Relaxed structures from a DFT study of CH2C(CH2)O adsorbed on Ru(10-15)

They can include metastable forms and reference structures, such as a clean host or a free molecule. Learned potentials proposed many of the starting structures, and made any amorphous part.

A slab (C3H4ORu80), relaxed in rev-vdW-DF2 with the first 40 atoms held:
88
Lattice="12.5651 0 0 -1.1695 10.7792 0 0 0 22.5" pbc="T T F"
Ru 6.883 0.747 6
Ru 6.591 3.442 6
Ru 6.299 6.136 6
Ru 6.006 8.831 6
Ru 0.308 0.034 6.134
Ru 0.016 2.728 6.134
Ru -0.276 5.423 6.134
Ru -0.569 8.118 6.134
Ru 4.544 1.856 6.804
Ru 4.252 4.551 6.804
Ru 3.96 7.246 6.804
Ru 3.667 9.941 6.804
Ru 10.535 1.143 6.937
Ru 10.242 3.838 6.937
Ru 9.95 6.533 6.937
Ru 9.657 9.227 6.937
Ru 2.498 0.271 7.607
Ru 2.205 2.966 7.607
Ru 1.913 5.661 7.607
Ru 1.621 8.355 7.607
Ru 8.196 2.252 7.741
Ru 7.903 4.947 7.741
Ru 7.611 7.642 7.741
Ru 7.318 10.337 7.741
Ru 0.159 1.381 8.411
Ru -0.134 4.075 8.411
Ru -0.426 6.77 8.411
Ru -0.718 9.465 8.411
Ru 6.149 0.667 8.544
Ru 5.857 3.362 8.544
Ru 5.564 6.057 8.544
Ru 5.272 8.752 8.544
Ru 10.385 2.49 9.214
Ru 10.092 5.185 9.214
Ru 9.8 7.88 9.214
Ru 9.508 10.574 9.214
Ru 3.81 1.777 9.348
Ru 3.518 4.471 9.348
Ru 3.225 7.166 9.348
Ru 2.933 9.861 9.348
Ru 8.343 0.905 10.017
Ru 8.055 3.6 10.008
Ru 7.767 6.296 10.007
Ru 7.467 8.989 10.011
Ru 1.77 0.19 10.117
Ru 1.474 2.887 10.112
Ru 1.186 5.581 10.115
Ru 0.892 8.274 10.115
Ru 5.996 2.014 10.777
Ru 5.709 4.713 10.789
Ru 5.417 7.4 10.792
Ru 5.118 10.101 10.786
Ru 11.966 1.297 10.934
Ru 11.678 3.995 10.932
Ru 11.387 6.689 10.932
Ru 11.093 9.383 10.934
Ru 3.928 0.425 11.633
Ru 3.627 3.116 11.642
Ru 3.044 8.51 11.649
Ru 9.632 2.411 11.734
Ru 9.333 5.099 11.747
Ru 3.342 5.818 11.655
Ru 9.04 7.8 11.746
Ru 8.761 10.491 11.727
Ru 1.577 1.532 12.32
Ru 1.284 4.229 12.325
Ru 0.995 6.92 12.326
Ru 0.697 9.614 12.325
Ru 7.578 0.821 12.515
Ru 7.26 3.542 12.453
Ru 6.98 6.207 12.467
Ru 6.676 8.876 12.456
Ru 11.887 2.652 13.078
Ru 11.588 5.345 13.078
Ru 11.296 8.043 13.079
Ru 11.014 10.738 13.082
Ru 5.027 4.654 13.216
Ru 4.742 7.298 13.223
Ru 5.26 1.992 13.26
Ru 4.378 9.985 13.254
C 8.099 0.773 14.637
H 7.516 10.652 14.849
H 8.614 1.703 14.902
C 6.707 0.688 15.027
O 4.978 10.264 15.134
C 5.899 1.857 15.3
H 6.444 2.744 15.639
H 4.977 1.649 15.859

A slab (C3H4ORu80), relaxed in rev-vdW-DF2 with the first 40 atoms held:
88
Lattice="12.5651 0 0 -1.1695 10.7792 0 0 0 22.5" pbc="T T F"
Ru 6.883 0.747 6
Ru 6.591 3.442 6
Ru 6.299 6.136 6
Ru 6.006 8.831 6
Ru 0.308 0.034 6.134
Ru 0.016 2.728 6.134
Ru -0.276 5.423 6.134
Ru -0.569 8.118 6.134
Ru 4.544 1.856 6.804
Ru 4.252 4.551 6.804
Ru 3.96 7.246 6.804
Ru 3.667 9.941 6.804
Ru 10.535 1.143 6.937
Ru 10.242 3.838 6.937
Ru 9.95 6.533 6.937
Ru 9.657 9.227 6.937
Ru 2.498 0.271 7.607
Ru 2.205 2.966 7.607
Ru 1.913 5.661 7.607
Ru 1.621 8.355 7.607
Ru 8.196 2.252 7.741
Ru 7.903 4.947 7.741
Ru 7.611 7.642 7.741
Ru 7.318 10.337 7.741
Ru 0.159 1.381 8.411
Ru -0.134 4.075 8.411
Ru -0.426 6.77 8.411
Ru -0.718 9.465 8.411
Ru 6.149 0.667 8.544
Ru 5.857 3.362 8.544
Ru 5.564 6.057 8.544
Ru 5.272 8.752 8.544
Ru 10.385 2.49 9.214
Ru 10.092 5.185 9.214
Ru 9.8 7.88 9.214
Ru 9.508 10.574 9.214
Ru 3.81 1.777 9.348
Ru 3.518 4.471 9.348
Ru 3.225 7.166 9.348
Ru 2.933 9.861 9.348
Ru 8.347 0.907 10.013
Ru 8.053 3.602 10.013
Ru 7.762 6.296 10.014
Ru 7.467 8.986 10.012
Ru 1.767 0.189 10.117
Ru 1.474 2.887 10.116
Ru 1.176 5.585 10.127
Ru 0.885 8.272 10.127
Ru 6.002 2.014 10.791
Ru 5.705 4.71 10.793
Ru 5.41 7.403 10.788
Ru 5.119 10.1 10.793
Ru 11.963 1.3 10.937
Ru 11.672 3.992 10.931
Ru 11.391 6.688 10.934
Ru 11.087 9.386 10.928
Ru 3.927 0.42 11.648
Ru 3.632 3.127 11.647
Ru 3.344 5.816 11.592
Ru 3.053 8.512 11.591
Ru 9.639 2.408 11.737
Ru 8.747 10.495 11.745
Ru 9.339 5.103 11.751
Ru 9.033 7.796 11.759
Ru 1.58 1.534 12.326
Ru 1.281 4.207 12.318
Ru 0.685 9.637 12.32
Ru 1.028 6.928 12.378
Ru 7.531 0.808 12.475
Ru 7.235 3.523 12.476
Ru 6.978 6.198 12.469
Ru 6.682 8.918 12.468
Ru 11.892 2.654 13.08
Ru 11.55 5.324 13.079
Ru 11.247 8.056 13.076
Ru 11.01 10.739 13.078
Ru 5.315 1.941 13.218
Ru 5.01 4.618 13.254
Ru 4.7 7.327 13.3
Ru 4.423 10.039 13.254
O 1.798 7.011 14.323
C 3.037 7.146 14.726
H 3.401 5.023 14.876
C 3.93 5.998 14.927
C 3.661 8.458 14.928
H 2.936 9.297 14.877
H 4.64 6.072 15.759
H 4.372 8.539 15.76

A slab (C3H4ORu80), relaxed in rev-vdW-DF2 with the first 40 atoms held:
88
Lattice="12.5651 0 0 -1.1695 10.7792 0 0 0 22.5" pbc="T T F"
Ru 6.883 0.747 6
Ru 6.591 3.442 6
Ru 6.299 6.136 6
Ru 6.006 8.831 6
Ru 0.308 0.034 6.134
Ru 0.016 2.728 6.134
Ru -0.276 5.423 6.134
Ru -0.569 8.118 6.134
Ru 4.544 1.856 6.804
Ru 4.252 4.551 6.804
Ru 3.96 7.246 6.804
Ru 3.667 9.941 6.804
Ru 10.535 1.143 6.937
Ru 10.242 3.838 6.937
Ru 9.95 6.533 6.937
Ru 9.657 9.227 6.937
Ru 2.498 0.271 7.607
Ru 2.205 2.966 7.607
Ru 1.913 5.661 7.607
Ru 1.621 8.355 7.607
Ru 8.196 2.252 7.741
Ru 7.903 4.947 7.741
Ru 7.611 7.642 7.741
Ru 7.318 10.337 7.741
Ru 0.159 1.381 8.411
Ru -0.134 4.075 8.411
Ru -0.426 6.77 8.411
Ru -0.718 9.465 8.411
Ru 6.149 0.667 8.544
Ru 5.857 3.362 8.544
Ru 5.564 6.057 8.544
Ru 5.272 8.752 8.544
Ru 10.385 2.49 9.214
Ru 10.092 5.185 9.214
Ru 9.8 7.88 9.214
Ru 9.508 10.574 9.214
Ru 3.81 1.777 9.348
Ru 3.518 4.471 9.348
Ru 3.225 7.166 9.348
Ru 2.933 9.861 9.348
Ru 8.347 0.908 10.008
Ru 8.056 3.601 10.009
Ru 7.762 6.294 10.007
Ru 7.472 8.987 10.009
Ru 1.762 0.19 10.114
Ru 1.48 2.883 10.12
Ru 1.185 5.587 10.116
Ru 0.892 8.274 10.118
Ru 6.004 2.014 10.792
Ru 5.711 4.712 10.794
Ru 5.419 7.405 10.795
Ru 5.125 10.1 10.793
Ru 11.97 1.298 10.941
Ru 11.673 3.994 10.932
Ru 11.385 6.684 10.939
Ru 11.099 9.389 10.954
Ru 3.927 0.427 11.647
Ru 3.635 3.126 11.644
Ru 3.348 5.814 11.641
Ru 3.052 8.506 11.646
Ru 9.628 2.411 11.736
Ru 9.335 5.105 11.738
Ru 9.058 7.793 11.714
Ru 8.742 10.492 11.724
Ru 1.601 1.565 12.319
Ru 1.281 4.224 12.32
Ru 0.981 6.931 12.327
Ru 0.733 9.593 12.31
Ru 7.549 0.824 12.468
Ru 7.255 3.514 12.47
Ru 6.966 6.209 12.47
Ru 6.668 8.903 12.468
Ru 11.892 2.682 13.079
Ru 11.595 5.31 13.088
Ru 11.324 8.046 13.133
Ru 5.318 1.941 13.228
Ru 5.03 4.635 13.231
Ru 4.739 7.33 13.23
Ru 4.448 10.026 13.227
Ru 11.027 10.748 13.158
H 8.756 9.829 14.752
C 9.663 10.418 14.896
O 10.967 8.384 15.054
C 10.892 9.724 15.132
C -0.493 10.539 15.12
H 0.477 10.038 15.181
H 10.69 0.622 15.353
H 0.632 0.747 15.586

A slab (C3H4ORu80), relaxed in rev-vdW-DF2 with the first 40 atoms held:
88
Lattice="12.5651 0 0 -1.1695 10.7792 0 0 0 22.5" pbc="T T F"
Ru 6.883 0.747 6
Ru 6.591 3.442 6
Ru 6.299 6.136 6
Ru 6.006 8.831 6
Ru 0.308 0.034 6.134
Ru 0.016 2.728 6.134
Ru -0.276 5.423 6.134
Ru -0.569 8.118 6.134
Ru 4.544 1.856 6.804
Ru 4.252 4.551 6.804
Ru 3.96 7.246 6.804
Ru 3.667 9.941 6.804
Ru 10.535 1.143 6.937
Ru 10.242 3.838 6.937
Ru 9.95 6.533 6.937
Ru 9.657 9.227 6.937
Ru 2.498 0.271 7.607
Ru 2.205 2.966 7.607
Ru 1.913 5.661 7.607
Ru 1.621 8.355 7.607
Ru 8.196 2.252 7.741
Ru 7.903 4.947 7.741
Ru 7.611 7.642 7.741
Ru 7.318 10.337 7.741
Ru 0.159 1.381 8.411
Ru -0.134 4.075 8.411
Ru -0.426 6.77 8.411
Ru -0.718 9.465 8.411
Ru 6.149 0.667 8.544
Ru 5.857 3.362 8.544
Ru 5.564 6.057 8.544
Ru 5.272 8.752 8.544
Ru 10.385 2.49 9.214
Ru 10.092 5.185 9.214
Ru 9.8 7.88 9.214
Ru 9.508 10.574 9.214
Ru 3.81 1.777 9.348
Ru 3.518 4.471 9.348
Ru 3.225 7.166 9.348
Ru 2.933 9.861 9.348
Ru 8.34 0.907 10.002
Ru 8.068 3.6 10.015
Ru 7.763 6.294 10.007
Ru 7.459 8.98 9.998
Ru 1.762 0.192 10.115
Ru 1.476 2.885 10.114
Ru 1.18 5.583 10.11
Ru 0.895 8.28 10.12
Ru 6.003 2.004 10.802
Ru 5.71 4.71 10.8
Ru 5.417 7.403 10.795
Ru 5.12 10.102 10.807
Ru 11.98 1.292 10.938
Ru 11.683 3.987 10.946
Ru 11.385 6.693 10.937
Ru 11.098 9.388 10.951
Ru 3.926 0.423 11.643
Ru 3.636 3.119 11.649
Ru 3.342 5.821 11.635
Ru 3.056 8.515 11.648
Ru 9.339 5.117 11.736
Ru 9.042 7.794 11.733
Ru 8.772 10.463 11.666
Ru 9.611 2.411 11.785
Ru 1.576 1.539 12.337
Ru 1.3 4.229 12.328
Ru 0.996 6.929 12.323
Ru 0.694 9.614 12.338
Ru 7.598 0.804 12.499
Ru 7.227 3.551 12.463
Ru 6.967 6.216 12.473
Ru 6.665 8.888 12.466
Ru 11.964 2.701 13.119
Ru 11.61 5.374 13.087
Ru 11.306 8.022 13.092
Ru 10.984 10.749 13.122
Ru 5.299 1.95 13.232
Ru 5.011 4.636 13.232
Ru 4.734 7.334 13.232
Ru 4.44 10.028 13.235
O 9.076 1.761 13.838
C 10.221 1.516 14.492
H 8.741 10.172 14.64
C 10.693 0.16 14.7
C 10.92 2.676 14.989
H 10.296 3.563 15.145
H 11.345 0.046 15.581
H 11.666 2.491 15.771

A slab (C3H4ORu80), relaxed in rev-vdW-DF2 with the first 40 atoms held:
88
Lattice="12.5651 0 0 -1.1695 10.7792 0 0 0 22.5" pbc="T T F"
Ru 6.883 0.747 6
Ru 6.591 3.442 6
Ru 6.299 6.136 6
Ru 6.006 8.831 6
Ru 0.308 0.034 6.134
Ru 0.016 2.728 6.134
Ru -0.276 5.423 6.134
Ru -0.569 8.118 6.134
Ru 4.544 1.856 6.804
Ru 4.252 4.551 6.804
Ru 3.96 7.246 6.804
Ru 3.667 9.941 6.804
Ru 10.535 1.143 6.937
Ru 10.242 3.838 6.937
Ru 9.95 6.533 6.937
Ru 9.657 9.227 6.937
Ru 2.498 0.271 7.607
Ru 2.205 2.966 7.607
Ru 1.913 5.661 7.607
Ru 1.621 8.355 7.607
Ru 8.196 2.252 7.741
Ru 7.903 4.947 7.741
Ru 7.611 7.642 7.741
Ru 7.318 10.337 7.741
Ru 0.159 1.381 8.411
Ru -0.134 4.075 8.411
Ru -0.426 6.77 8.411
Ru -0.718 9.465 8.411
Ru 6.149 0.667 8.544
Ru 5.857 3.362 8.544
Ru 5.564 6.057 8.544
Ru 5.272 8.752 8.544
Ru 10.385 2.49 9.214
Ru 10.092 5.185 9.214
Ru 9.8 7.88 9.214
Ru 9.508 10.574 9.214
Ru 3.81 1.777 9.348
Ru 3.518 4.471 9.348
Ru 3.225 7.166 9.348
Ru 2.933 9.861 9.348
Ru 8.338 0.897 10
Ru 8.062 3.608 10.016
Ru 7.785 6.287 10.024
Ru 7.472 8.986 10.008
Ru 1.77 0.197 10.119
Ru 1.468 2.887 10.112
Ru 1.184 5.581 10.114
Ru 0.885 8.28 10.107
Ru 5.994 2.011 10.802
Ru 5.706 4.705 10.797
Ru 5.418 7.407 10.799
Ru 5.126 10.1 10.796
Ru 11.684 3.988 10.938
Ru 11.386 6.678 10.949
Ru 11.091 9.387 10.938
Ru 11.977 1.304 10.954
Ru 3.933 0.43 11.643
Ru 3.631 3.117 11.641
Ru 3.345 5.814 11.644
Ru 3.05 8.514 11.636
Ru 9.651 2.377 11.675
Ru 9.051 7.806 11.738
Ru 8.747 10.49 11.733
Ru 9.308 5.085 11.86
Ru 1.562 1.538 12.34
Ru 1.289 4.234 12.331
Ru 1.024 6.936 12.323
Ru 0.704 9.626 12.319
Ru 7.542 0.806 12.467
Ru 7.278 3.505 12.498
Ru 6.935 6.242 12.466
Ru 6.674 8.909 12.472
Ru 11.871 2.689 13.129
Ru 11.685 5.399 13.122
Ru 11.335 8.068 13.087
Ru 11.019 10.704 13.096
Ru 5.305 1.933 13.234
Ru 4.997 4.642 13.23
Ru 4.718 7.331 13.233
Ru 4.44 10.026 13.232
C 8.859 4.554 13.986
H 8.201 3.658 14.263
H 8.423 5.441 14.475
C 10.204 4.276 14.571
O 10.64 3.02 14.672
C 10.946 5.356 15.153
H 10.393 6.254 15.445
H 11.783 5.083 15.803
